Relaxed structures from a DFT study of these cases:
- bis(2,4-dimethylpentadienyl)ruthenium adsorbed on a full inhibitor layer of bis(dimethylamino)dimethylsilane (bound by SiMe2(NMe2)2 + H* → SiC4H12N* + C2H7N; 0.7 per nm²) on methylated amorphous SiO2 (a model of SiOCH), with 2.8 Si-CH3 and 1.4 OH per nm²
- the reaction O-H* + Ru(dmpd)2 → O-Ru(dmpd)* + Hdmpd (Ru(dmpd)2 = bis(2,4-dimethylpentadienyl)ruthenium) at a full inhibitor layer of bis(dimethylamino)dimethylsilane (bound by SiMe2(NMe2)2 + H* → SiC4H12N* + C2H7N; 0.7 per nm²) on methylated amorphous SiO2 (a model of SiOCH), with 2.8 Si-CH3 and 1.4 OH per nm²
- the reaction O-[C4H12NSi]* + Ru(dmpd)2 → O-Ru(dmpd)* + [C4H12NSi]dmpd (Ru(dmpd)2 = bis(2,4-dimethylpentadienyl)ruthenium) at a full inhibitor layer of bis(dimethylamino)dimethylsilane (bound by SiMe2(NMe2)2 + H* → SiC4H12N* + C2H7N; 0.7 per nm²) on methylated amorphous SiO2 (a model of SiOCH), with 2.8 Si-CH3 and 1.4 OH per nm²

They can include metastable forms and reference structures, such as a clean host or a free molecule. Learned potentials proposed many of the starting structures, and made any amorphous part.

A slab (C22H53NO56RuSi30), relaxed in r2SCAN+rVV10 with the first 34 atoms held:
163
Lattice="12.0481 0 0 -0.1842 12.0409 0 0 0 30" pbc="T T F"
H 6.495 8.504 6
H 1.397 2.37 6.221
H 5.891 4.253 6.189
H 11.44 11.547 6.236
O 0.269 11.591 6.618
O 0.771 2.226 6.933
O 8.161 3.645 7.092
H 10.633 4.226 7.212
Si 6.606 3.958 7.436
Si 6.571 8.685 7.449
Si 0.771 0.764 7.654
O 7.192 10.182 7.744
H 2.94 4.14 7.884
Si 9.444 3.98 8.027
O 5.941 2.668 8.148
O 7.549 7.546 8.092
O 5.076 8.57 8.086
O 2.237 0.405 8.21
O 6.488 5.182 8.481
O 9.145 0.083 8.704
O 11.695 0.874 8.784
O 9.067 5.368 8.81
O 3.884 10.753 8.875
O 9.703 2.679 8.951
Si 7.654 6.183 8.968
Si 7.948 10.878 9.001
Si 3.326 0.06 9.346
Si 10.2 1.178 9.301
Si 4.285 9.267 9.312
O 8.806 9.659 9.647
O 2.968 8.441 9.835
O 6.863 11.426 10.101
O 5.329 9.28 10.562
O 2.308 11.819 10.685
Si 3.018 4.299 9.329
O 3.023 5.894 9.462
O 4.474 1.163 9.662
Si 5.367 2.514 9.669
O 4.383 3.743 9.991
O 1.8 3.605 10.147
O 7.299 6.468 10.513
Si 2.852 7.021 10.575
O 6.536 2.628 10.807
O 10.325 1.089 10.903
Si 9.203 9.484 11.215
O 1.408 6.778 11.278
O 11.727 3.263 11.539
O 10.678 10.03 11.5
O 4.135 7.032 11.582
Si 1.299 3.313 11.661
O 9.017 7.969 11.717
Si 7.093 11.469 11.714
Si 10.466 2.336 11.926
O 9.038 3.158 11.871
Si 7.67 7.096 11.948
Si 4.966 8.403 11.919
Si 7.576 2.413 12.036
Si 2.005 0.291 12.134
O 7.935 0.849 12.057
O 8.174 10.352 12.098
O 1.968 1.926 12.203
O 0.315 11.83 12.34
O 6.407 7.969 12.519
O 1.694 4.567 12.644
Si 1.164 6.114 12.744
O 5.865 11.271 12.745
Si 11.431 10.611 12.806
O 3.973 9.248 12.869
O 7.998 5.962 13.024
O 11.705 6.116 13.349
O 0.268 9.358 13.314
O 2.739 11.612 13.258
O 10.762 1.823 13.413
O 7.061 2.756 13.535
H 9.202 3.889 13.713
O 1.937 7.171 13.724
O 10.408 11.252 13.907
Si 3.35 10.279 13.96
Si 1.142 8.468 14.349
Si 5.967 11.25 14.41
Si 10.321 0.718 14.511
O 9.165 4.272 14.6
Si 8.505 5.768 14.56
H 7.058 9.117 14.721
H 8.278 10.384 14.735
O 8.764 1.011 14.822
O 6.214 0.73 14.936
Si 7.37 1.869 14.909
Si 11.301 6.461 14.926
O 9.716 6.806 14.938
O 2.275 9.482 14.894
O 4.534 10.708 14.946
H 2.939 1.889 15.002
H 1.232 2.355 15.039
C 7.271 10.133 15.058
O 0.085 7.817 15.39
H 6.243 5.47 15.459
C 2.082 2.068 15.662
C 7.125 6.05 15.731
H 6.849 7.107 15.716
O 11.183 0.944 15.827
H 11.25 4.172 15.808
H 3.636 5.346 15.83
H 0.813 4.889 15.955
C 11.791 5.087 16.047
H 4.003 7.018 16.241
H 7.234 10.146 16.151
H 2.339 2.922 16.312
N 1.778 0.866 16.419
C 7.227 2.779 16.495
H 6.311 3.37 16.545
C 3.425 6.146 16.55
H 2.366 6.394 16.473
H 3.787 0.296 16.627
H 8.079 3.422 16.695
H 7.399 5.797 16.755
H 0.103 10.211 16.906
Si 0.189 0.645 17.052
H 11.592 5.354 17.088
C 2.904 0.462 17.249
H 4.426 9.26 17.166
H 7.167 2.023 17.283
C 11.837 10.944 17.653
H 2.5 11.568 17.768
C 3.801 5.725 17.946
H 0.36 7.612 17.935
H 2.254 8.994 17.872
H 10.781 10.762 17.873
H 3.164 1.223 18.004
H 11.915 2.891 18.023
H 5.625 6.821 17.95
H 1.9 4.755 18.212
C 4.802 9.474 18.167
H 4.917 10.56 18.248
H 5.795 9.037 18.28
C 11.812 1.866 18.391
C 5.035 6.121 18.532
H 0.35 10.752 18.569
H 10.785 1.741 18.744
C 2.838 4.992 18.71
C 2.517 8.789 18.908
C 0.264 7.664 19.02
H 5.628 5.426 19.109
H 0.428 1.754 19.251
H 11.519 8.382 19.251
C 3.881 8.99 19.255
H -0.059 6.694 19.401
Ru 3.372 6.904 19.707
C 1.548 8.081 19.685
C 2.857 4.812 20.119
H 0.708 4.475 20.157
C 4.427 8.608 20.524
H 5.513 8.591 20.559
H 4.963 4.928 20.743
C 1.597 4.301 20.766
H 1.688 3.222 20.925
C 3.948 5.232 20.95
C 1.824 7.705 21.03
H 1.104 7.026 21.481
H 3.978 8.928 21.452
H 1.453 4.757 21.745
H 2.248 8.409 21.73
H 3.719 5.256 22.011

A slab (C22H53NO56RuSi30), relaxed in r2SCAN+rVV10 with the first 34 atoms held:
163
Lattice="12.0481 0 0 -0.1842 12.0409 0 0 0 30" pbc="T T F"
H 6.495 8.504 6
H 1.397 2.37 6.221
H 5.891 4.253 6.189
H 11.44 11.547 6.236
O 0.269 11.591 6.618
O 0.771 2.226 6.933
O 8.161 3.645 7.092
H 10.633 4.226 7.212
Si 6.606 3.958 7.436
Si 6.571 8.685 7.449
Si 0.771 0.764 7.654
O 7.192 10.182 7.744
H 2.94 4.14 7.884
Si 9.444 3.98 8.027
O 5.941 2.668 8.148
O 7.549 7.546 8.092
O 5.076 8.57 8.086
O 2.237 0.405 8.21
O 6.488 5.182 8.481
O 9.145 0.083 8.704
O 11.695 0.874 8.784
O 9.067 5.368 8.81
O 3.884 10.753 8.875
O 9.703 2.679 8.951
Si 7.654 6.183 8.968
Si 7.948 10.878 9.001
Si 3.326 0.06 9.346
Si 10.2 1.178 9.301
Si 4.285 9.267 9.312
O 8.806 9.659 9.647
O 2.968 8.441 9.835
O 6.863 11.426 10.101
O 5.329 9.28 10.562
O 2.308 11.819 10.685
Si 3.017 4.299 9.329
O 3.022 5.895 9.462
O 4.473 1.163 9.661
Si 5.367 2.514 9.669
O 4.383 3.743 9.991
O 1.801 3.605 10.148
O 7.298 6.469 10.513
Si 2.853 7.022 10.577
O 6.536 2.628 10.807
O 10.325 1.09 10.903
Si 9.202 9.483 11.215
O 1.411 6.78 11.284
O 11.727 3.264 11.54
O 10.677 10.029 11.501
O 4.135 7.032 11.583
Si 1.299 3.313 11.662
O 9.016 7.968 11.716
Si 7.093 11.469 11.714
Si 10.466 2.336 11.926
O 9.038 3.158 11.873
Si 7.668 7.096 11.948
Si 4.966 8.403 11.919
Si 7.575 2.412 12.036
Si 2.004 0.29 12.134
O 7.935 0.849 12.056
O 8.175 10.352 12.099
O 1.966 1.925 12.204
O 0.316 11.827 12.339
O 6.406 7.971 12.519
O 1.696 4.565 12.648
Si 1.167 6.113 12.748
O 5.865 11.269 12.745
Si 11.431 10.61 12.807
O 3.97 9.247 12.869
O 7.992 5.962 13.024
O 0.268 9.356 13.315
O 2.741 11.614 13.258
O 10.763 1.822 13.413
O 11.708 6.114 13.354
O 7.058 2.754 13.535
H 9.197 3.893 13.719
O 1.94 7.169 13.729
O 10.411 11.251 13.911
Si 3.35 10.279 13.96
Si 1.143 8.468 14.349
Si 5.967 11.248 14.41
Si 10.32 0.718 14.511
O 9.154 4.276 14.605
Si 8.499 5.774 14.561
H 7.057 9.116 14.725
H 8.279 10.382 14.734
O 8.761 1.007 14.816
O 6.212 0.728 14.937
H 2.918 1.934 14.948
Si 7.369 1.866 14.909
Si 11.297 6.465 14.928
O 9.712 6.813 14.928
O 2.276 9.481 14.895
O 4.535 10.703 14.945
H 1.214 2.4 15.032
C 7.273 10.132 15.06
O 0.085 7.818 15.391
H 6.238 5.482 15.456
C 2.075 2.095 15.629
C 7.12 6.059 15.733
H 6.847 7.117 15.725
O 11.173 0.949 15.833
H 11.268 4.162 15.755
H 3.682 5.255 15.908
H 0.798 4.924 16.013
C 11.767 5.086 16.048
H 7.237 10.149 16.152
H 2.346 2.932 16.296
H 4.07 6.937 16.264
N 1.785 0.875 16.364
C 7.233 2.776 16.495
H 6.32 3.372 16.544
H 2.419 6.347 16.493
H 3.81 0.361 16.561
C 3.474 6.085 16.595
H 8.088 3.415 16.695
H 7.391 5.799 16.757
H 0.053 10.237 16.909
Si 0.209 0.67 17.037
H 11.495 5.316 17.082
H 4.46 9.174 17.138
C 2.92 0.476 17.186
H 7.168 2.021 17.283
C 11.861 10.982 17.67
H 2.544 11.558 17.67
H 2.255 8.954 17.808
H 0.373 7.549 17.886
H 3.155 1.219 17.967
H 11.982 2.937 17.967
C 3.823 5.706 18.01
H 5.644 6.811 18.021
H 10.821 10.829 17.969
C 4.798 9.455 18.136
H 4.878 10.548 18.156
H 1.92 4.741 18.265
H 5.799 9.055 18.304
C 11.885 1.923 18.362
H 0.435 10.782 18.545
C 5.045 6.123 18.609
H 10.874 1.816 18.76
C 2.848 4.993 18.775
C 2.501 8.786 18.856
C 0.252 7.653 18.964
H 11.505 8.384 19.143
H 0.536 1.824 19.196
H 5.629 5.446 19.217
C 3.858 9.005 19.222
H -0.082 6.702 19.382
C 1.522 8.097 19.639
Ru 3.353 6.933 19.729
H 0.693 4.492 20.189
C 2.839 4.847 20.189
C 4.379 8.674 20.514
H 5.463 8.668 20.576
C 1.568 4.35 20.824
H 4.932 4.997 20.846
H 1.664 3.279 21.027
C 3.911 5.293 21.029
C 1.775 7.763 20.999
H 3.903 9.016 21.42
H 1.053 7.092 21.456
H 2.18 8.491 21.686
H 1.397 4.841 21.782
H 3.664 5.343 22.085

A slab (C22H53NO56RuSi30), relaxed in r2SCAN+rVV10 with the first 34 atoms held:
163
Lattice="12.0481 0 0 -0.1842 12.0409 0 0 0 30" pbc="T T F"
H 6.495 8.504 6
H 1.397 2.37 6.221
H 5.891 4.253 6.189
H 11.44 11.547 6.236
O 0.269 11.591 6.618
O 0.771 2.226 6.933
O 8.161 3.645 7.092
H 10.633 4.226 7.212
Si 6.606 3.958 7.436
Si 6.571 8.685 7.449
Si 0.771 0.764 7.654
O 7.192 10.182 7.744
H 2.94 4.14 7.884
Si 9.444 3.98 8.027
O 5.941 2.668 8.148
O 7.549 7.546 8.092
O 5.076 8.57 8.086
O 2.237 0.405 8.21
O 6.488 5.182 8.481
O 9.145 0.083 8.704
O 11.695 0.874 8.784
O 9.067 5.368 8.81
O 3.884 10.753 8.875
O 9.703 2.679 8.951
Si 7.654 6.183 8.968
Si 7.948 10.878 9.001
Si 3.326 0.06 9.346
Si 10.2 1.178 9.301
Si 4.285 9.267 9.312
O 8.806 9.659 9.647
O 2.968 8.441 9.835
O 6.863 11.426 10.101
O 5.329 9.28 10.562
O 2.308 11.819 10.685
Si 3.018 4.299 9.329
O 3.024 5.895 9.461
O 4.473 1.163 9.661
Si 5.366 2.514 9.669
O 4.383 3.743 9.991
O 1.801 3.606 10.148
O 7.3 6.468 10.514
Si 2.853 7.021 10.575
O 6.536 2.628 10.807
O 10.325 1.089 10.903
Si 9.202 9.484 11.215
O 1.409 6.779 11.278
O 11.727 3.263 11.538
O 10.677 10.03 11.501
O 4.135 7.032 11.583
Si 1.299 3.313 11.662
O 9.016 7.969 11.717
Si 7.093 11.469 11.714
Si 10.465 2.337 11.925
O 9.037 3.158 11.87
Si 7.67 7.095 11.948
Si 4.966 8.403 11.919
Si 7.575 2.413 12.036
Si 2.004 0.29 12.134
O 7.934 0.849 12.058
O 8.174 10.352 12.098
O 1.967 1.926 12.204
O 0.315 11.83 12.339
O 6.406 7.969 12.519
O 1.693 4.567 12.646
Si 1.164 6.114 12.743
O 5.864 11.27 12.744
Si 11.43 10.612 12.807
O 3.972 9.248 12.869
O 7.996 5.963 13.026
O 11.704 6.118 13.347
O 0.266 9.359 13.316
O 2.739 11.612 13.258
O 10.761 1.825 13.413
O 7.06 2.757 13.534
H 9.199 3.89 13.72
O 1.937 7.171 13.723
O 10.408 11.254 13.908
Si 3.35 10.279 13.96
Si 1.142 8.468 14.348
Si 5.966 11.25 14.409
Si 10.319 0.72 14.511
O 9.158 4.274 14.606
Si 8.501 5.771 14.563
H 7.058 9.119 14.72
H 8.278 10.386 14.734
O 8.761 1.012 14.821
O 6.211 0.731 14.934
Si 7.368 1.869 14.909
Si 11.3 6.461 14.925
O 9.716 6.807 14.936
O 2.275 9.481 14.893
O 4.534 10.707 14.946
H 2.936 1.89 15.007
H 1.232 2.364 15.051
C 7.272 10.134 15.057
O 0.083 7.818 15.389
H 6.235 5.492 15.454
C 2.081 2.067 15.669
C 7.123 6.059 15.734
H 6.86 7.119 15.73
O 11.178 0.949 15.829
H 11.268 4.163 15.785
H 3.65 5.315 15.866
H 0.816 4.906 15.973
C 11.789 5.085 16.043
H 7.234 10.148 16.15
H 2.343 2.915 16.326
H 4.023 6.992 16.255
N 1.772 0.861 16.419
C 7.225 2.778 16.495
H 6.322 3.388 16.536
H 2.381 6.38 16.482
H 3.782 0.291 16.626
C 3.438 6.127 16.572
H 8.088 3.404 16.704
H 7.392 5.791 16.756
H 0.063 10.219 16.912
Si 0.183 0.652 17.054
H 11.561 5.339 17.081
C 2.897 0.449 17.248
H 4.447 9.227 17.16
H 7.142 2.023 17.28
C 11.82 10.956 17.663
H 2.255 8.984 17.841
H 2.492 11.55 17.756
H 0.364 7.59 17.903
H 10.766 10.789 17.902
H 3.154 1.203 18.011
H 11.944 2.906 18.018
C 3.8 5.726 17.978
H 5.625 6.821 17.986
H 1.896 4.761 18.24
C 4.799 9.475 18.162
H 4.894 10.565 18.214
H 5.795 9.057 18.309
C 11.815 1.885 18.386
C 5.03 6.128 18.57
H 0.347 10.757 18.57
H 10.782 1.782 18.727
C 2.83 5.003 18.743
C 2.504 8.797 18.884
C 0.252 7.667 18.984
H 5.617 5.439 19.16
H 11.504 8.39 19.187
C 3.863 9.006 19.246
H 0.419 1.76 19.254
H -0.076 6.706 19.382
Ru 3.352 6.926 19.719
C 1.527 8.098 19.659
H 0.687 4.508 20.181
C 2.837 4.836 20.154
C 4.393 8.648 20.527
H 5.478 8.634 20.579
C 1.572 4.334 20.796
H 4.938 4.965 20.794
H 1.656 3.255 20.961
C 3.92 5.265 20.99
C 1.785 7.744 21.013
H 3.928 8.978 21.443
H 1.063 7.068 21.464
H 2.197 8.46 21.708
H 1.423 4.796 21.771
H 3.683 5.302 22.048

A slab (C8H31NO56Si30), relaxed in r2SCAN+rVV10 with the first 34 atoms held:
126
Lattice="12.0481 0 0 -0.1842 12.0409 0 0 0 27.5" pbc="T T F"
H 6.495 8.504 6
H 1.397 2.37 6.221
H 5.891 4.253 6.189
H 11.44 11.547 6.235
O 0.269 11.591 6.618
O 0.771 2.226 6.933
O 8.161 3.645 7.092
H 10.633 4.226 7.212
Si 6.606 3.958 7.436
Si 6.571 8.685 7.449
Si 0.771 0.764 7.654
O 7.192 10.182 7.743
H 2.94 4.14 7.884
Si 9.444 3.98 8.027
O 5.941 2.668 8.148
O 7.549 7.546 8.092
O 5.076 8.57 8.086
O 2.237 0.405 8.21
O 6.488 5.182 8.481
O 9.145 0.083 8.704
O 11.695 0.874 8.784
O 9.067 5.368 8.81
O 3.884 10.753 8.875
O 9.703 2.679 8.951
Si 7.654 6.183 8.968
Si 7.948 10.878 9
Si 3.326 0.06 9.347
Si 10.2 1.178 9.301
Si 4.285 9.267 9.312
O 8.806 9.659 9.647
O 2.968 8.441 9.835
O 6.863 11.426 10.101
O 5.329 9.28 10.562
O 2.308 11.819 10.685
Si 3.014 4.298 9.33
O 3.008 5.892 9.468
O 4.472 1.165 9.662
Si 5.365 2.516 9.668
O 4.384 3.748 9.988
O 1.804 3.593 10.149
O 7.307 6.462 10.517
Si 2.848 7.023 10.579
O 6.534 2.63 10.808
O 10.323 1.088 10.903
Si 9.203 9.484 11.215
O 1.405 6.79 11.288
O 11.726 3.262 11.533
O 10.679 10.029 11.494
O 4.135 7.031 11.581
Si 1.297 3.311 11.664
O 9.019 7.97 11.718
Si 7.093 11.47 11.714
Si 10.464 2.338 11.921
O 9.037 3.161 11.864
Si 4.969 8.399 11.917
Si 7.576 2.416 12.033
Si 7.676 7.092 11.952
Si 2.004 0.29 12.134
O 7.933 0.851 12.057
O 8.175 10.354 12.098
O 1.963 1.925 12.217
O 0.315 11.828 12.337
O 6.409 7.963 12.517
O 1.685 4.57 12.642
O 5.863 11.273 12.743
Si 1.156 6.117 12.75
Si 11.433 10.607 12.801
O 3.98 9.247 12.868
O 8.007 5.967 13.037
O 0.267 9.354 13.31
O 2.738 11.608 13.257
O 10.756 1.827 13.409
O 11.697 6.119 13.358
O 7.067 2.76 13.535
H 9.214 3.887 13.74
O 1.93 7.164 13.739
O 10.406 11.249 13.9
Si 3.351 10.274 13.958
Si 1.138 8.469 14.354
Si 5.962 11.253 14.407
Si 10.319 0.716 14.499
O 9.166 4.274 14.624
Si 8.504 5.769 14.577
H 7.068 9.124 14.694
H 8.277 10.4 14.738
O 8.762 1.003 14.816
O 6.212 0.734 14.932
Si 7.373 1.865 14.903
Si 11.307 6.464 14.94
O 2.275 9.48 14.885
O 4.53 10.714 14.947
O 9.717 6.798 14.968
C 7.27 10.135 15.05
H 6.234 5.458 15.436
O 0.071 7.833 15.394
H 1.555 1.973 15.472
H 3.124 1.162 15.562
C 7.101 6.05 15.729
H 6.815 7.103 15.695
O 11.192 0.948 15.812
H 11.422 4.143 15.75
C 2.24 1.447 16.141
H 0.883 5.028 16.054
C 11.841 5.101 16.057
H 7.226 10.129 16.142
C 7.243 2.766 16.495
H 6.329 3.357 16.549
N 1.6 0.262 16.692
H 8.098 3.407 16.691
H 7.358 5.809 16.761
H 11.401 9.958 16.774
H 2.57 2.152 16.921
H 3.223 11.281 16.998
Si 11.983 0.346 17.123
H 11.528 5.304 17.084
H 7.187 2.006 17.279
C 11.147 10.698 17.536
C 2.316 11.544 17.547
H 10.057 10.74 17.606
H 1.844 10.615 17.868
H 11.995 2.554 18.22
H 2.805 0.065 18.445
C 11.639 1.558 18.495
H 11.517 10.333 18.496
H 10.57 1.636 18.704
H 0.093 1.268 19.421

A slab (C22H53NO56RuSi30), relaxed in r2SCAN+rVV10 with the first 34 atoms held:
163
Lattice="12.0481 0 0 -0.1842 12.0409 0 0 0 30" pbc="T T F"
H 6.495 8.504 6
H 1.397 2.37 6.221
H 5.891 4.253 6.189
H 11.44 11.547 6.236
O 0.269 11.591 6.618
O 0.771 2.226 6.933
O 8.161 3.645 7.092
H 10.633 4.226 7.212
Si 6.606 3.958 7.436
Si 6.571 8.685 7.449
Si 0.771 0.764 7.654
O 7.192 10.182 7.744
H 2.94 4.14 7.884
Si 9.444 3.98 8.027
O 5.941 2.668 8.148
O 7.549 7.546 8.092
O 5.076 8.57 8.086
O 2.237 0.405 8.21
O 6.488 5.182 8.481
O 9.145 0.083 8.704
O 11.695 0.874 8.784
O 9.067 5.368 8.81
O 3.884 10.753 8.875
O 9.703 2.679 8.951
Si 7.654 6.183 8.968
Si 7.948 10.878 9.001
Si 3.326 0.06 9.346
Si 10.2 1.178 9.301
Si 4.285 9.267 9.312
O 8.806 9.659 9.647
O 2.968 8.441 9.835
O 6.863 11.426 10.101
O 5.329 9.28 10.562
O 2.308 11.819 10.685
Si 3.039 4.318 9.321
O 3.118 5.913 9.4
Si 5.353 2.505 9.647
O 4.466 1.158 9.653
O 4.381 3.731 9.997
O 1.811 3.691 10.171
Si 2.875 7.007 10.532
O 7.386 6.364 10.57
O 6.549 2.588 10.728
O 10.31 1.088 10.91
O 1.391 6.747 11.124
Si 9.162 9.469 11.231
O 11.707 3.257 11.458
O 10.612 10.085 11.538
O 4.127 7.018 11.575
O 9.017 3.198 11.7
Si 1.262 3.36 11.657
O 9.015 7.95 11.73
Si 7.08 11.493 11.705
Si 10.423 2.392 11.877
Si 7.593 2.453 11.942
Si 4.99 8.373 11.901
Si 7.72 7.003 12.031
Si 1.978 0.326 12.117
O 7.917 0.872 12.1
O 8.116 10.337 12.102
O 1.961 1.972 12.196
O 0.263 11.932 12.327
O 6.429 7.926 12.472
Si 1.017 6.211 12.606
O 1.502 4.64 12.662
O 5.797 11.308 12.67
Si 11.337 10.749 12.817
O 4.011 9.239 12.855
O 11.517 6.429 13.053
O 2.686 11.598 13.244
O 8.018 6.017 13.293
O 10.66 1.985 13.419
O 7.037 2.917 13.381
O 0.183 9.541 13.406
O 1.831 7.255 13.563
Si 3.351 10.266 13.917
O 10.284 11.446 13.873
Si 1.085 8.521 14.287
Si 5.899 11.366 14.321
Si 10.167 0.901 14.504
H 5.787 6.346 14.567
Si 11.01 6.715 14.617
H 8.284 10.8 14.63
O 9.546 7.43 14.698
O 6.067 0.871 14.755
Si 7.174 2.05 14.766
O 2.289 9.449 14.842
H 7.266 9.399 14.79
O 8.634 1.291 14.887
H 10.677 4.305 14.914
Si 8.145 6.524 14.927
O 4.521 10.741 14.911
H 5.991 8.023 14.989
C 7.329 10.46 15.013
C 6.349 7.024 15.216
O 0.033 7.8 15.282
H 0.255 4.816 15.373
C 11.242 5.081 15.436
H 5.586 3.404 15.825
O 11.024 1.043 15.858
C 6.616 3.153 16.099
H 7.31 10.592 16.097
H 7.191 4.074 16.154
O 8.507 5.67 16.245
H 6.1 6.779 16.247
H 11.474 10.078 16.158
H 0.965 10.938 16.183
H 1.051 2.388 16.394
H 10.921 5.084 16.471
C 0.066 10.723 16.764
H 9.097 3.863 16.92
H 8.646 8.874 16.897
H 10.301 8.314 17.001
H 6.591 2.652 17.065
H 6.898 8.448 17.081
Si 11.433 0.245 17.233
H 2.339 1.429 17.155
C 1.447 2.046 17.35
C 7.885 8.431 17.521
H 11.499 7.091 17.556
H 0.369 10.141 17.639
H 8.961 11.493 17.599
H 10.051 2.658 17.772
C 10.583 7.626 17.779
H 1.772 2.927 17.916
C 9.285 3.42 17.9
H 7.038 4.652 17.878
N 0.417 1.334 18.092
H 8.366 2.946 18.244
H 11.835 4.766 18.284
Ru 8.722 6.577 18.322
C 9.746 11.876 18.259
C 6.888 5.39 18.643
H 5.902 5.845 18.664
H 9.525 0.693 18.796
C 9.779 4.433 18.888
C 7.906 8.534 18.925
H 9.968 11.083 18.978
C 11.265 4.376 19.131
C 10.352 7.86 19.149
H 11.567 3.329 19.228
H 5.789 8.328 19.222
H 1.724 0.209 19.354
C 0.877 0.914 19.401
H 6.443 9.92 19.564
H 0.155 6.937 19.746
C 9.094 8.282 19.661
C 6.639 8.848 19.665
C 7.622 5.399 19.841
C 9.005 5.022 19.888
H 0.066 0.434 19.955
H 1.208 1.782 19.986
H 11.558 4.922 20.025
C 11.429 7.577 20.16
H 11.901 8.532 20.416
H 9 8.287 20.745
H 6.697 8.613 20.726
H 9.527 5.357 20.783
H 6.104 6.469 20.933
C 7.002 5.886 21.12
H 11.05 7.141 21.086
H 6.706 5.012 21.708
H 7.694 6.469 21.731

A slab (C15H41NO56RuSi30), relaxed in r2SCAN+rVV10 with the first 34 atoms held:
144
Lattice="12.0481 0 0 -0.1842 12.0409 0 0 0 30" pbc="T T F"
H 6.495 8.504 6
H 1.397 2.37 6.221
H 5.891 4.253 6.189
H 11.44 11.547 6.235
O 0.269 11.591 6.618
O 0.771 2.226 6.933
O 8.161 3.645 7.092
H 10.633 4.226 7.212
Si 6.606 3.958 7.436
Si 6.571 8.685 7.449
Si 0.771 0.764 7.654
O 7.192 10.182 7.744
H 2.94 4.14 7.884
Si 9.444 3.98 8.027
O 5.941 2.668 8.148
O 7.549 7.546 8.092
O 5.076 8.57 8.086
O 2.237 0.405 8.21
O 6.488 5.182 8.481
O 9.145 0.083 8.704
O 11.695 0.874 8.784
O 9.067 5.368 8.81
O 3.884 10.753 8.875
O 9.703 2.679 8.951
Si 7.654 6.183 8.968
Si 7.948 10.878 9.001
Si 3.326 0.06 9.346
Si 10.2 1.178 9.301
Si 4.285 9.267 9.312
O 8.806 9.659 9.647
O 2.968 8.441 9.835
O 6.863 11.426 10.101
O 5.329 9.28 10.562
O 2.308 11.819 10.685
Si 3.021 4.301 9.325
O 3.046 5.897 9.435
O 4.47 1.163 9.659
Si 5.364 2.513 9.67
O 4.382 3.744 9.989
O 1.806 3.621 10.157
O 7.316 6.424 10.53
Si 2.863 7.014 10.554
O 6.508 2.621 10.831
O 10.308 1.084 10.905
O 1.407 6.781 11.222
Si 9.181 9.463 11.22
O 11.702 3.264 11.489
O 10.663 9.999 11.501
O 4.134 7.022 11.573
Si 1.265 3.321 11.655
O 8.991 7.951 11.731
Si 7.087 11.478 11.711
O 9.011 3.175 11.768
Si 10.424 2.369 11.893
Si 4.965 8.394 11.908
Si 7.579 2.445 12.04
Si 7.664 7.045 11.976
Si 1.983 0.291 12.126
O 7.896 0.862 12.11
O 8.17 10.361 12.096
O 1.933 1.93 12.211
O 0.292 11.829 12.318
O 6.404 7.961 12.498
O 1.597 4.587 12.648
Si 1.098 6.149 12.682
O 5.832 11.245 12.704
Si 11.402 10.617 12.794
O 3.964 9.232 12.864
O 7.941 5.946 13.116
O 11.606 6.27 13.178
O 2.695 11.595 13.266
O 10.719 1.875 13.392
O 0.231 9.385 13.356
O 7.132 2.825 13.56
O 1.886 7.165 13.692
Si 3.332 10.257 13.95
O 10.369 11.287 13.87
Si 1.103 8.451 14.352
Si 5.939 11.26 14.363
Si 10.32 0.751 14.477
H 7.268 9.238 14.57
Si 8.223 6.134 14.736
O 6.195 0.758 14.834
Si 11.154 6.522 14.759
O 9.616 7.022 14.811
H 6.182 7.589 14.847
H 8.286 10.636 14.794
O 8.786 1.054 14.888
Si 7.371 1.871 14.879
O 2.261 9.452 14.885
O 4.517 10.715 14.93
H 1.413 1.946 14.998
H 11.201 4.101 15.018
C 7.306 10.228 15.015
O 0.036 7.763 15.366
O 8.515 4.744 15.497
C 6.732 6.926 15.508
C 11.552 4.94 15.622
H 0.588 4.843 15.733
O 11.259 0.936 15.75
H 2.396 3.192 15.761
H 6.058 6.107 15.776
H 2.902 1.496 15.857
C 2.028 2.165 15.871
H 7.197 10.123 16.098
H 6.974 7.463 16.425
H 6.574 3.551 16.516
C 7.143 2.624 16.556
H 11.105 4.837 16.609
H 1.132 10.902 16.718
H 8.148 2.721 17.03
N 1.243 2.041 17.088
Si 12.022 0.883 17.192
H 6.596 1.915 17.181
H 9.971 7.022 17.415
H 11.605 10.462 17.376
Ru 8.475 4.667 17.475
C 0.378 11.18 17.458
C 9.231 6.537 18.047
H 2.3 3.474 18.202
H 5.851 4.959 18.201
C 1.993 2.422 18.264
H 10.366 2.352 18.285
H 8.437 7.214 18.343
H 2.908 1.821 18.395
H 11.8 5.919 18.353
H 0.83 11.057 18.446
H 9.993 0.645 18.55
C 10.806 1.376 18.515
C 6.819 5.324 18.542
H 6.82 6.395 18.71
C 9.758 5.549 18.939
H 11.548 4.319 19.073
C 11.244 5.367 19.107
H 1.388 2.308 19.166
H 6.057 2.87 19.306
C 7.536 4.425 19.4
H 11.244 1.423 19.514
C 8.918 4.621 19.623
C 6.899 3.172 19.929
H 7.607 2.343 19.99
H 11.532 5.766 20.085
H 9.434 3.823 20.152
H 6.507 3.356 20.934
